Relaxed structures: amorphous SiO2/HfO2 with an oxide layer of 75% Zr and 25% W

Each slab has the added oxide between SiO2 below and HfO2 above. Learned potentials melted, quenched and relaxed it. DFT then relaxed only its middle, for up to 12 steps.

A slab (Hf24O114Si24W2Zr6), relaxed in r2SCAN:
170
Lattice="10.5 0 0 0 10.5 0 0 0 30" pbc="T T F"
O 3.003 5.303 5.405
O 2.218 7.992 5.439
O 0.328 6.162 5.638
O 0.389 10.054 5.675
Si 1.937 6.441 5.943
O 3.007 0.001 5.968
O 3.948 2.685 5.959
O 8.006 0.011 6.096
O 5.602 4.932 6.185
O 9.13 8.247 6.164
Si 1.809 9.397 6.201
Si 4.059 4.326 6.251
O 8.254 5.712 6.403
Si 9.542 6.713 6.516
Si 9.46 9.825 6.459
Si 3.913 1.186 6.678
O 5.473 0.71 6.834
Si 6.841 5.403 7.183
Si 6.946 0.243 7.34
O 2.064 6.485 7.569
O 3.537 4.511 7.732
O 1.465 8.93 7.763
O 9.767 10.467 7.949
O 6.519 6.773 8.006
O 10.076 6.903 8.043
O 3.166 1.264 8.123
O 7.048 4.171 8.238
O 6.835 9.361 8.21
O 7.665 1.368 8.291
Si 1.074 7.456 8.404
Si 9.141 1.09 8.965
Si 6.793 7.977 9.065
O 10.055 2.446 9.201
Si 3.433 4.356 9.333
Si 3.091 0.7 9.611
O 3.478 9.652 9.637
O 2.074 3.506 9.784
O 4.912 3.842 9.801
Si 6.523 4.037 9.807
O 5.425 8.036 9.936
O 1.212 7.368 9.989
O 1.568 0.964 10.064
Si 0.894 2.442 10.147
O 3.274 5.772 10.053
O 7.941 7.707 10.188
O 9.113 0.453 10.453
O 4.115 1.463 10.616
O 7.006 5.357 10.588
O 7.146 2.888 10.815
Si 4.316 8.834 10.759
Si 2.309 6.678 10.973
Si 7.588 6.628 11.375
O 3.244 7.897 11.509
O 0.173 2.404 11.626
Si 9.712 1.045 11.845
O 4.929 9.862 11.869
Si 4.486 0.92 12.108
O 1.621 5.818 12.144
O 6.334 7.141 12.288
Si 7.156 2.458 12.393
O 8.795 6.32 12.405
O 0.128 0.005 12.637
O 8.398 1.472 12.694
O 5.745 1.738 12.742
O 3.18 1.065 13.021
O 3.974 6.173 13.268
O 7.389 3.638 13.512
Si 5.428 6.695 13.521
Zr 1.515 0.481 13.975
Zr 2.216 5.802 14.06
O 0.712 7.33 14.219
Zr 9.516 6.395 14.263
O 6.176 5.641 14.464
O 5.332 8.068 14.457
O 8.043 8.05 14.517
O 0.255 4.619 14.585
O 2.308 9.492 14.846
Si 7.047 4.381 14.914
O 1.431 2.234 15.228
O 3.149 4.377 15.176
O 10.432 10.309 15.393
W 6.718 8.644 15.511
O 7.057 10.421 15.542
Si 0.265 3.362 15.639
O 8.298 5.175 15.666
O 2.621 7.02 15.857
O 4.28 1.568 15.95
O 9.47 2.498 16.001
O 6.442 3.393 16.022
Zr 0.974 8.626 16.052
O 9.888 7.134 16.346
Hf 3.007 2.968 16.413
Zr 6.146 1.512 16.518
O 4.976 6.074 16.776
O 4.929 8.894 16.844
Hf 9.512 0.685 17.004
O 1.012 3.9 17.016
O 7.25 7.818 16.997
W 3.869 7.304 17.155
Zr 8.57 6.276 17.521
O 2.489 8.897 17.684
O 10.423 9.47 17.741
O 7.778 1.063 17.947
O 5.389 1.115 18.318
O 3.21 3.501 18.423
O 0.094 1.353 18.525
O 2.713 6.28 18.464
O 6.862 5.701 18.749
O 2.894 0.815 18.771
O 10.099 5.514 18.758
Hf 1.517 4.628 18.855
Hf 4.474 9.841 18.851
O 4.707 7.674 19.024
Hf 1.332 9.966 19.121
O 8.551 7.687 19.229
O 6.36 9.459 19.715
Hf 6.757 1.217 19.918
O 8.086 3.019 20.021
Hf 6.613 7.469 20.004
O 0.951 8.171 20.017
Hf 3.388 2.193 20.108
O 5.31 3.05 20.123
O 1.336 3.162 20.217
O 3.129 9.19 20.207
Hf 10.04 1.982 20.34
Hf 6.681 4.444 20.287
Hf 10.031 6.86 20.303
Hf 3.014 7.248 20.297
O 4.786 0.689 20.729
O 1.434 5.807 20.72
O 1.065 0.602 20.817
O 8.526 0.603 20.772
O 5.052 5.977 20.8
O 8.189 5.864 20.893
O 3.105 1.915 22.426
O 6.602 1.916 22.423
O 10.103 1.917 22.424
O 3.105 7.163 22.41
O 6.609 7.167 22.409
O 10.112 7.163 22.407
O 3.109 4.634 22.609
O 6.607 4.637 22.602
O 10.107 4.636 22.607
O 3.107 9.888 22.614
O 6.605 9.89 22.618
O 10.108 9.89 22.611
Hf 1.357 0.504 22.905
Hf 4.856 0.505 22.91
Hf 8.357 0.505 22.907
Hf 1.358 5.751 22.89
Hf 4.857 5.752 22.889
Hf 8.357 5.754 22.888
Hf 3.107 3.169 24.008
Hf 6.606 3.172 24.003
Hf 10.105 3.17 24.006
Hf 3.106 8.412 23.998
Hf 6.607 8.414 23.999
Hf 10.109 8.413 23.995
O 1.353 1.87 24.38
O 4.858 1.873 24.383
O 8.355 1.875 24.379
O 1.357 4.313 24.423
O 4.858 4.318 24.424
O 8.354 4.319 24.422
O 1.357 7.115 24.366
O 4.86 7.12 24.361
O 8.36 7.121 24.361
O 1.357 9.557 24.427
O 4.853 9.561 24.433
O 8.36 9.562 24.428

A slab (Hf24O114Si24W2Zr6), relaxed in r2SCAN:
170
Lattice="10.5 0 0 0 10.5 0 0 0 30" pbc="T T F"
O 2.867 2.865 5.521
O 5.545 3.432 5.487
O 0.218 3.483 5.482
O 0.972 0.906 5.619
O 7.656 1.917 5.556
O 0.403 8.743 5.676
O 8.999 10.304 5.676
O 10.279 6.094 5.793
O 8.203 4.44 5.892
Si 1.363 2.436 6.009
Si 7.058 3.302 6.104
Si 9.795 4.607 6.243
O 2.228 7.192 6.205
Si 0.024 10.211 6.197
Si 7.805 0.562 6.421
Si 4.264 2.882 6.367
Si 0.621 7.326 6.416
O 6.435 10.212 6.417
O 4.045 9.175 6.666
O 4.459 1.349 6.895
Si 3.308 7.849 7.214
Si 5.028 10.358 7.199
O 4.31 6.599 7.504
O 1.403 2.57 7.631
O 4.238 3.925 7.624
O 6.815 3.069 7.675
O 0.079 10.281 7.835
O 10.083 4.404 7.854
O 8.265 0.832 7.966
O 2.075 5.135 8.036
O 0.199 7.421 8.001
Si 3.682 5.298 8.258
Si 1.043 3.939 8.431
O 2.537 8.238 8.603
O 5.268 10.115 8.778
Si 9.358 0.05 8.887
Si 7.064 3.685 9.139
O 7.33 5.274 9.247
Si 1.162 7.735 9.276
O 8.508 9.339 9.629
O 4.11 5.287 9.788
O 8.108 2.754 9.991
O 1.135 3.857 10.047
O 10.106 0.758 10.164
O 5.821 3.255 10.206
O 0.783 8.969 10.195
Si 4.948 0.113 10.28
O 1.244 6.478 10.267
O 5.936 7.28 10.421
O 3.703 1.145 10.567
Si 7.151 6.189 10.602
O 6.355 0.756 10.75
O 8.498 7.062 10.911
Si 6.94 2.222 11.024
Si 1.348 5.107 11.104
Si 8.424 8.695 11.15
Si 0.291 10.146 11.159
O 4.601 9.363 11.26
Zr 4.625 4.636 11.549
Si 5.623 8.205 11.733
O 6.571 5.267 11.799
O 1.545 0.234 11.977
O 2.695 5.076 11.978
O 7.069 8.891 12.045
O 9.609 9.409 12.017
O 0.036 5.076 12.104
W 2.963 1.453 12.331
O 7.231 2.444 12.541
O 4.483 2.808 12.504
O 1.883 2.715 12.722
O 4.973 7.305 12.924
O 3.635 0.596 13.761
W 10.113 4.732 13.864
O 9.637 3.119 14.017
Zr 6.066 2.58 14.202
O 8.805 5.842 14.534
Si 4.845 7.043 14.582
O 1.083 4.961 14.802
O 3.941 5.734 14.836
O 6.887 4.18 14.938
O 6.375 6.787 15.139
O 6.644 1.023 15.227
O 4.35 8.445 15.23
O 1.61 9.306 15.206
O 4.42 2.901 15.268
Si 7.42 5.599 15.437
Zr 2.873 3.998 15.514
Hf 3.343 10.099 15.537
O 1.807 2.194 15.57
Si 6.471 0.912 16.832
O 9.536 7.764 16.764
Hf 0.657 8.905 16.899
O 4.882 0.462 17.045
O 9.907 3.308 17.012
O 7.821 5.477 17.016
Hf 0.854 1.945 17.207
O 2.366 0.02 17.33
O 10.233 0.276 17.285
O 6.984 2.331 17.538
O 2.491 3.921 17.479
O 7.45 10.308 17.486
O 2.174 7.758 17.686
Zr 8.36 3.709 18.115
Zr 8.635 7.178 18.45
Zr 3.651 0.299 18.84
Hf 8.791 0.019 18.903
O 10.207 8.86 18.942
O 9.629 5.488 18.991
O 4.811 9.018 18.951
O 4.549 2.149 19.111
O 1.877 1.813 19.173
O 9.447 2.044 19.198
O 4.135 5.572 19.184
Hf 3.327 7.539 19.21
Hf 3.245 3.706 19.29
O 6.914 6.467 19.323
O 7.829 8.785 19.643
O 2.472 9.432 19.941
O 6.98 3.792 19.986
O 7.185 0.595 20.233
O 1.677 4.001 20.438
O 1.79 6.978 20.399
Hf 5.765 5.511 20.484
Hf 6.057 9.188 20.518
Hf 5.976 2.141 20.568
Hf 0.383 2.199 20.566
Hf 0.314 5.54 20.608
Hf 0.716 8.837 20.641
O 10.221 0.234 20.963
O 4.739 0.303 21.001
O 4.867 7.393 21.041
O 4.581 3.778 21.085
O 9.848 7.292 21.122
O 9.794 3.812 21.156
O 0.615 2.057 22.71
O 5.864 2.056 22.708
O 0.617 5.558 22.711
O 5.866 5.558 22.71
O 0.616 9.056 22.709
O 5.866 9.056 22.71
O 3.337 2.055 22.904
O 8.588 2.054 22.904
O 3.337 5.553 22.905
O 8.588 5.554 22.905
O 3.338 9.052 22.905
O 8.587 9.054 22.905
Hf 4.451 0.304 23.192
Hf 9.701 0.304 23.192
Hf 4.451 3.803 23.193
Hf 9.703 3.803 23.193
Hf 4.452 7.303 23.195
Hf 9.702 7.305 23.194
Hf 1.865 2.052 24.293
Hf 7.115 2.052 24.294
Hf 1.865 5.552 24.296
Hf 7.116 5.552 24.295
Hf 1.866 9.051 24.295
Hf 7.115 9.052 24.294
O 0.57 0.306 24.667
O 3.011 0.302 24.716
O 5.819 0.307 24.666
O 8.261 0.302 24.716
O 0.569 3.806 24.668
O 3.011 3.802 24.719
O 5.82 3.806 24.665
O 8.261 3.802 24.718
O 0.569 7.308 24.669
O 3.01 7.3 24.718
O 5.819 7.306 24.669
O 8.26 7.302 24.717

A slab (Hf24O114Si24W2Zr6), relaxed in r2SCAN:
170
Lattice="10.5 0 0 0 10.5 0 0 0 30" pbc="T T F"
O 1.528 5.65 5.461
O 10.086 7.745 5.56
O 7.409 8.107 5.649
O 4.692 8.739 5.602
O 2.846 0.21 5.71
O 0.362 1.265 5.736
O 2.357 2.89 5.662
O 3.949 4.829 6.086
Si 0.961 7.053 6.142
O 2.122 8.178 6.081
O 8.904 10.155 6.13
Si 1.901 1.433 6.224
Si 2.369 4.428 6.216
Si 8.849 8.543 6.282
Si 3.306 9.261 6.308
O 8.444 2.309 6.362
O 6.804 4.389 6.375
Si 5.981 8.136 6.412
Si 9.491 1.085 6.582
Si 5.364 5.053 6.856
O 5.612 6.641 6.895
Si 8.04 3.655 7.185
O 9.398 4.539 7.437
O 1.598 4.3 7.671
O 0.579 6.617 7.66
O 6.166 9.104 7.72
O 1.927 1.31 7.857
O 8.875 8.168 7.856
O 3.611 9.394 7.908
O 9.86 1.13 8.169
Si 0.256 5.11 8.175
O 5.057 4.369 8.287
O 7.438 3.297 8.662
Si 4.966 9.235 8.799
Si 0.757 1.27 8.973
Si 6.087 3.771 9.389
Si 8.819 8.28 9.468
O 5.005 0.052 9.727
O 0.246 5.004 9.773
O 4.731 7.968 9.783
O 0.967 10.382 9.772
O 10.332 7.918 9.929
O 0.953 2.487 10.004
O 7.641 7.29 10.042
O 5.58 2.51 10.213
O 8.563 9.73 10.217
O 6.415 4.996 10.362
Si 0.809 9.026 10.618
Si 0.405 3.767 10.827
O 2.255 8.39 10.802
Si 5.139 1.128 10.907
Si 7.119 6.207 11.125
Si 3.724 7.836 11.07
O 9.371 3.346 11.193
O 3.615 6.25 11.418
O 3.821 1.603 11.768
Si 8.955 9.808 11.832
O 8.412 5.696 11.943
O 6.152 0.491 12.018
O 0.027 9.402 12.002
O 1.152 4.162 12.202
Si 8.552 4.137 12.307
O 5.991 6.509 12.32
O 4.382 8.658 12.305
O 7.952 8.731 12.512
O 8.793 0.734 12.585
O 7.186 3.371 12.628
O 4.458 4.063 12.691
Si 4.505 5.694 12.654
Si 3.9 2.574 13.069
Hf 6.143 8.886 13.189
Zr 7.273 1.583 13.47
O 9.422 4.087 13.707
O 2.549 2.592 13.928
O 3.892 6.22 14.047
O 4.971 1.849 14.12
Zr 1.153 3.911 14.28
O 6.472 10.438 14.585
O 1.197 7.867 14.69
O 5.937 7.788 14.793
O 3.987 9.823 14.968
O 8.748 7.738 15.099
Si 5.029 0.52 15.176
O 7.694 2.49 15.315
Zr 3.879 7.791 15.311
O 7.549 5.385 15.445
O 10.486 2.733 15.462
W 8.836 4.205 15.563
W 10.301 8.423 15.617
O 10.289 10.236 15.822
O 2.239 4.539 15.949
O 10.259 5.284 15.915
O 5.206 1.159 16.624
Hf 7.002 7.21 16.588
O 5.422 3.767 16.803
O 2.348 1.644 16.873
O 2.693 7.334 16.86
Zr 0.475 1.398 16.956
Zr 3.578 3.252 17.12
O 5.06 7.624 17.063
Hf 6.75 2.366 17.267
O 8.527 3.606 17.266
O 0.066 7.746 17.252
Hf 1.394 5.906 17.379
O 7.837 8.728 17.392
O 7.225 6.047 18.283
O 7.576 0.74 18.419
O 2.895 4.776 18.384
O 0.073 0.079 18.584
O 0.057 2.616 18.566
O 10.435 5.351 18.692
Zr 3.725 7.963 18.699
Hf 8.922 9.488 18.844
O 3.531 9.857 18.786
O 4.116 2.506 19.039
O 7.017 3.129 19.206
Hf 9.011 3.912 19.247
O 1.846 7.194 19.265
O 5.321 7.592 19.864
O 9.287 7.898 19.922
Hf 3.509 0.814 20.133
Hf 3.293 4.075 20.227
Hf 6.654 6.217 20.161
Hf 0.297 1.363 20.29
Hf 7.231 1.404 20.316
Hf 0.21 6.572 20.276
O 2.053 2.421 20.421
O 9.047 2.496 20.643
O 5.408 0.433 20.701
O 5.202 4.907 20.687
O 8.728 5.311 20.704
O 8.719 10.472 20.671
O 1.699 5.086 20.836
O 1.738 10.445 20.794
O 0.034 1.19 22.398
O 3.535 1.189 22.4
O 7.037 1.192 22.399
O 0.037 6.438 22.397
O 3.536 6.439 22.395
O 7.035 6.441 22.397
O 0.039 3.913 22.594
O 3.537 3.912 22.594
O 7.037 3.914 22.593
O 0.042 9.164 22.595
O 3.538 9.162 22.595
O 7.037 9.164 22.594
Hf 1.788 5.027 22.881
Hf 5.288 5.028 22.881
Hf 8.788 5.028 22.88
Hf 1.79 10.278 22.885
Hf 5.288 10.278 22.884
Hf 8.789 10.277 22.882
Hf 0.038 2.441 23.983
Hf 3.538 2.442 23.984
Hf 7.038 2.442 23.982
Hf 0.039 7.691 23.982
Hf 3.537 7.69 23.982
Hf 7.037 7.692 23.981
O 1.786 1.149 24.354
O 5.287 1.149 24.354
O 8.788 1.145 24.355
O 1.788 3.59 24.411
O 5.288 3.59 24.409
O 8.788 3.587 24.405
O 1.79 6.399 24.351
O 5.286 6.398 24.352
O 8.787 6.396 24.352
O 1.788 8.839 24.413
O 5.287 8.839 24.41
O 8.788 8.836 24.405

A slab (Hf24O114Si24W2Zr6), relaxed in r2SCAN:
170
Lattice="10.5 0 0 0 10.5 0 0 0 30" pbc="T T F"
O 2.196 9.582 5.398
O 3.457 1.497 5.537
O 4.907 9.695 5.556
O 2.229 6.995 5.683
O 3.56 4.339 5.78
O 10.252 8.343 5.913
Si 3.481 10.419 5.968
Si 1.383 8.343 6.117
O 7.583 8.795 6.168
Si 2.72 5.62 6.447
Si 3.714 2.834 6.467
Si 6.082 9.27 6.633
O 10.402 2.577 6.678
O 9.355 0.16 6.753
O 1.267 4.969 6.767
Si 9.071 9.065 6.824
O 5.261 2.635 6.987
O 6.335 0.138 7.448
Si 0.986 3.529 7.441
Si 9.438 1.567 7.534
O 5.471 8.047 7.497
O 2.467 2.821 7.564
O 3.37 10.364 7.608
O 7.912 2.169 7.687
O 3.667 6.087 7.693
O 1.453 8.596 7.723
Si 6.341 1.71 7.803
O 9.073 8.654 8.413
Si 4.519 7.212 8.505
Si 2.511 9.425 8.626
O 0.241 3.894 8.815
O 10.253 1.353 8.928
O 9.43 6.233 9.153
O 3.45 8.221 9.216
O 5.741 1.817 9.303
Si 9.476 7.786 9.715
O 1.915 10.475 9.679
O 5.297 6.559 9.775
Si 10.386 5.069 9.853
Si 0.674 0.9 10.151
O 6.544 10.009 10.235
O 0.403 8.041 10.43
O 1.245 5.606 10.545
Si 5.734 0.848 10.562
O 8.322 8.1 10.821
O 1.01 2.31 10.864
O 9.68 4.287 11.125
O 10.468 0.038 11.322
O 4.353 0.573 11.428
Si 5.178 6.704 11.419
Si 7.153 9.034 11.428
O 6.245 1.882 11.8
Zr 1.622 7.106 11.77
Si 0.014 3.117 11.892
O 3.613 6.79 11.852
O 5.954 8.054 11.905
O 6.015 5.46 12.111
O 7.589 10.103 12.545
Si 4.781 1.606 12.65
O 9.438 2.186 12.642
O 3.663 2.742 12.812
Si 0.646 10.336 12.778
O 1.438 8.906 12.924
O 1.13 3.625 12.983
O 1.716 1.006 13.158
Zr 7.744 1.448 13.351
Si 2.192 2.515 13.501
Si 6.79 4.994 13.462
O 0.388 6.561 13.493
O 7.082 3.443 13.665
O 8.21 5.862 13.751
O 10.047 10.144 13.937
O 5.385 1.15 14.055
Si 9.746 5.83 14.405
O 5.926 5.62 14.734
Zr 0.393 8.543 14.915
O 2.397 2.656 15.084
O 10.05 4.491 15.213
O 7.4 0.803 15.257
O 9.499 7.027 15.541
O 7.123 8.718 15.47
Si 5.767 0.959 15.765
O 2.121 8.671 15.755
Zr 7.344 6.887 15.871
O 4.479 10.483 16.072
O 5.597 2.526 16.337
O 10.058 9.646 16.441
Hf 5.507 4.591 16.547
O 3.506 4.366 16.576
O 7.615 4.798 16.592
O 9.497 1.853 16.674
Hf 8.08 9.915 16.75
O 2.033 0.91 16.855
W 2.644 2.8 16.944
Zr 9.281 3.771 16.972
O 5.714 6.569 17.159
Zr 3.111 9.565 17.182
O 6.452 0.512 17.402
O 1.139 3.471 17.611
Hf 0.195 0.702 17.757
O 7.913 7.904 17.906
O 3.074 7.484 17.953
O 0.526 7.334 18.169
O 3.763 2.249 18.291
O 5.441 4.138 18.52
Hf 6.023 2.09 18.587
O 7.821 2.856 18.612
O 8.909 10.41 18.601
O 9.568 4.769 18.745
O 4.722 9.109 18.681
O 1.423 9.781 18.78
Hf 5.962 7.334 19.04
Hf 9.357 6.896 19.215
W 1.985 6.963 19.247
O 2.55 5.19 19.253
O 0.734 1.796 19.441
O 7.529 6.045 19.797
O 6.303 0.685 20.116
Hf 0.882 3.961 20.124
O 4.765 6.258 20.12
Hf 7.949 4.114 20.196
Hf 4.335 4.379 20.271
O 0.473 6.034 20.307
Hf 4.739 9.999 20.445
Hf 8.22 10.048 20.443
Hf 1.163 0.155 20.572
O 9.361 8.293 20.635
O 3.084 0.5 20.712
O 6.107 3.259 20.737
O 2.502 8.017 20.662
O 6.301 8.556 20.737
O 2.67 3.295 20.855
O 9.639 3.333 20.902
O 9.693 0.494 21.129
O 0.941 9.538 22.45
O 4.438 9.537 22.449
O 0.941 4.29 22.468
O 4.441 4.288 22.469
O 7.943 4.29 22.468
O 7.94 9.537 22.451
O 0.943 1.767 22.659
O 4.446 1.764 22.658
O 7.944 1.766 22.66
O 0.941 7.011 22.651
O 4.443 7.012 22.652
O 7.942 7.011 22.651
Hf 2.692 8.129 22.934
Hf 6.193 8.129 22.934
Hf 9.693 8.127 22.934
Hf 2.694 2.881 22.954
Hf 6.194 2.88 22.955
Hf 9.693 2.882 22.954
Hf 0.943 0.292 24.037
Hf 4.444 0.29 24.037
Hf 7.944 0.292 24.039
Hf 0.942 5.548 24.047
Hf 4.442 5.549 24.048
Hf 7.942 5.548 24.049
O 2.69 4.256 24.423
O 6.192 4.257 24.423
O 9.691 4.256 24.423
O 2.694 9.503 24.402
O 6.191 9.503 24.401
O 9.695 9.501 24.402
O 2.694 1.442 24.474
O 6.195 1.441 24.476
O 9.693 1.44 24.476
O 2.691 6.698 24.468
O 6.192 6.699 24.47
O 9.692 6.697 24.469

A slab (Hf24O114Si24W2Zr6), relaxed in r2SCAN:
170
Lattice="10.5 0 0 0 10.5 0 0 0 30" pbc="T T F"
O 2.8 1.732 5.368
O 3.78 4.45 5.461
O 2.109 9.531 5.601
O 5.702 6.305 5.716
O 2.849 6.98 5.793
Si 4.111 5.93 6.112
Si 3.501 2.99 6.15
O 8.087 7.658 6.186
Si 2.239 0.499 6.299
Si 1.842 8.138 6.442
O 0.204 7.961 6.498
O 4.866 2.257 6.64
O 8.111 5.045 6.589
Si 7.133 6.383 6.588
O 0.777 1.049 6.725
O 9.102 10.183 6.704
O 8.94 2.442 7.013
Si 9.228 8.556 6.956
Si 9.775 1.052 7.313
O 2.535 3.349 7.415
O 3.264 0.193 7.58
Si 8.142 3.76 7.614
O 4.159 5.885 7.736
O 6.579 3.515 7.892
O 2.259 8.384 8.011
Si 5.511 2.351 8.115
O 6.653 6.576 8.13
O 4.837 8.443 8.144
O 8.918 8.432 8.546
Si 3.508 9.333 8.474
Si 5.133 6.892 8.579
O 6.283 1.079 8.76
O 9.939 0.973 8.932
Si 2.794 3.078 8.984
O 8.663 4.085 9.125
O 4.367 2.756 9.183
O 1.718 2.009 9.525
Si 8.348 8.709 10.017
O 3.509 9.764 10.03
Si 0.289 1.603 10.145
O 4.855 6.623 10.133
O 2.873 4.215 10.204
Si 6.79 0.869 10.284
O 7.024 7.882 10.348
O 7.924 10.236 10.306
Si 8.536 3.447 10.611
O 7.476 2.241 10.727
O 10.031 2.841 10.893
O 9.505 8.266 11.015
O 0.423 0.426 11.239
O 5.518 0.547 11.221
Si 5.779 7.394 11.229
Si 4.301 9.994 11.446
Si 3.692 4.169 11.658
O 7.982 4.517 11.677
O 5.338 4.084 11.937
O 1.008 6.897 11.926
O 4.978 8.598 11.893
O 3.293 5.602 12.319
Si 10.183 7.71 12.343
O 6.28 6.448 12.388
O 3.037 2.969 12.545
Si 6.646 4.886 12.559
O 3.358 10.416 12.666
Si 0.033 0.123 12.76
Si 1.866 5.984 12.945
O 0.199 9.063 13.134
O 9.101 0.725 13.26
O 9.202 6.853 13.275
O 0.998 4.693 13.36
O 1.11 0.86 13.733
Zr 1.742 2.985 14.048
O 7.121 4.903 14.13
O 2.238 6.917 14.238
Zr 2.687 10.273 14.533
O 4.229 8.855 14.776
O 7.401 2.272 14.871
O 10.225 2.678 14.885
O 7.044 7.925 14.854
W 8.97 1.445 15.039
Zr 8.389 6.303 14.998
O 2.625 4.045 15.444
O 3 1.445 15.451
O 10.449 7.032 15.632
Si 1.584 7.239 15.652
O 9.29 10.181 15.678
W 5.597 8.396 15.808
O 1.546 8.915 15.872
O 8.497 4.89 16.486
Zr 3.795 3.216 16.721
Zr 7.183 3.378 16.733
O 5.406 1.898 16.832
O 5.428 4.451 16.846
O 5.125 7.012 16.786
Hf 10.042 8.725 16.79
O 8.784 1.794 16.91
O 2.23 6.552 16.935
O 5.781 9.779 16.858
O 8.436 7.539 17.102
O 3.261 2.135 18.4
O 0.193 7.523 18.416
O 10.495 10.087 18.445
Zr 5.376 0.82 18.479
O 3.438 4.638 18.486
Hf 5.28 5.839 18.505
O 7.147 2.296 18.576
O 7.184 4.815 18.62
Hf 8.802 6.177 18.646
O 0.181 2.15 18.705
O 0.048 5.022 18.736
O 3.487 10.15 18.675
O 7.216 10.286 18.79
Hf 8.859 1.08 18.893
Hf 1.852 6.188 18.877
Hf 1.77 0.939 19.056
O 3.836 7.108 19.227
O 6.578 7.245 19.195
O 5.233 2.204 20.137
Hf 0.048 8.73 20.135
Hf 3.562 3.419 20.17
Hf 7.066 3.528 20.206
Hf 0.069 3.583 20.18
O 8.886 7.575 20.176
Hf 3.475 8.804 20.169
Hf 7.191 8.834 20.171
O 8.825 2.361 20.43
O 1.728 7.608 20.379
O 1.874 2.277 20.541
O 5.287 4.802 20.517
O 1.864 4.833 20.598
O 8.788 4.857 20.624
O 5.32 9.7 20.584
O 1.745 10.104 20.607
O 8.944 10.122 20.619
O 0.073 3.665 22.29
O 3.574 3.664 22.287
O 7.074 3.663 22.289
O 0.073 8.915 22.287
O 3.574 8.913 22.287
O 7.073 8.914 22.288
O 0.074 0.941 22.484
O 3.574 0.94 22.483
O 7.074 0.941 22.485
O 0.075 6.193 22.481
O 3.574 6.191 22.485
O 7.075 6.19 22.484
Hf 1.823 5.079 22.772
Hf 5.324 5.078 22.772
Hf 8.825 5.078 22.772
Hf 1.823 10.328 22.769
Hf 5.324 10.328 22.772
Hf 8.823 10.329 22.771
Hf 0.074 2.414 23.872
Hf 3.574 2.414 23.87
Hf 7.074 2.415 23.872
Hf 0.074 7.663 23.87
Hf 3.575 7.664 23.872
Hf 7.076 7.663 23.871
O 1.827 3.709 24.244
O 5.32 3.709 24.245
O 8.821 3.71 24.247
O 1.822 8.959 24.243
O 5.324 8.958 24.245
O 8.823 8.958 24.244
O 1.823 1.268 24.295
O 5.324 1.268 24.296
O 8.825 1.27 24.297
O 1.823 6.518 24.297
O 5.325 6.518 24.297
O 8.827 6.518 24.297
